Relaxed crystal structures

LiMnFeO4 (Imma), relaxed in r2SCAN+U:
{"group": "Imma", "cell": {"a": 5.758, "b": 5.906, "c": 8.329}, "sites": [["Li", "4e", 0, 0.25, 0.6146], ["Mn", "4c", 0.25, 0.25, 0.25], ["Fe", "4a", 0, 0, 0], ["O", "8h", 0, 0.0336, 0.2451], ["O", "8i", 0.2333, 0.25, 0.0223]]}

LiFe3O5 (C2/m), relaxed in r2SCAN+U:
{"group": "C2/m", "cell": {"a": 21.128, "b": 3.01, "c": 5.885, "beta": 97.54}, "sites": [["Li", "4i", 0.1984, 0, 0.6026], ["Fe", "4i", 0.0518, 0, 0.776], ["Fe", "4i", 0.0958, 0.5, 0.3077], ["Fe", "4i", 0.1993, 0, 0.0942], ["O", "4i", -0.0019, 0.5, 0.7512], ["O", "4i", 0.1007, 0, 0.0661], ["O", "4i", 0.0993, 0, 0.5312], ["O", "4i", 0.2056, 0.5, 0.8638], ["O", "4i", 0.1926, 0.5, 0.3275]]}

Li3Mn2Fe3O8 (R-3m), relaxed in r2SCAN+U:
{"group": "R-3m", "cell": {"a": 5.988, "c": 14.763}, "sites": [["Li", "9e", 0.5, 0, 0], ["Mn", "3a", 0, 0, 0], ["Mn", "3b", 0, 0, 0.5], ["Fe", "9d", 0.5, 0, 0.5], ["O", "6c", 0, 0, 0.2422], ["O", "18h", 0.1623, -0.1623, 0.0876]]}

LiFeO2 (P63mc), relaxed in r2SCAN+U:
{"group": "P6_3mc", "cell": {"a": 2.947, "c": 19.606}, "sites": [["Li", "2b", "1/3", "2/3", 0.1812], ["Li", "2a", 0, 0, 0.4279], ["Fe", "2a", 0, 0, 0.0589], ["Fe", "2b", "1/3", "2/3", 0.8058], ["O", "2b", "1/3", "2/3", 0.0013], ["O", "2b", "1/3", "2/3", 0.6163], ["O", "2a", 0, 0, 0.2494], ["O", "2b", "1/3", "2/3", 0.3635]]}

LiFeO2 (C2/m), relaxed in r2SCAN+U:
{"group": "C2/m", "cell": {"a": 12.548, "b": 2.969, "c": 6.013, "beta": 103.69}, "sites": [["Li", "2c", 0, 0, 0.5], ["Li", "4i", 0.1645, 0.5, 0.3482], ["Fe", "2a", 0, 0, 0], ["Fe", "4i", 0.1689, 0.5, 0.8075], ["O", "4i", 0.0038, 0.5, 0.7714], ["O", "4i", 0.167, 0, 0.0659], ["O", "4i", 0.1671, 0, 0.5988]]}
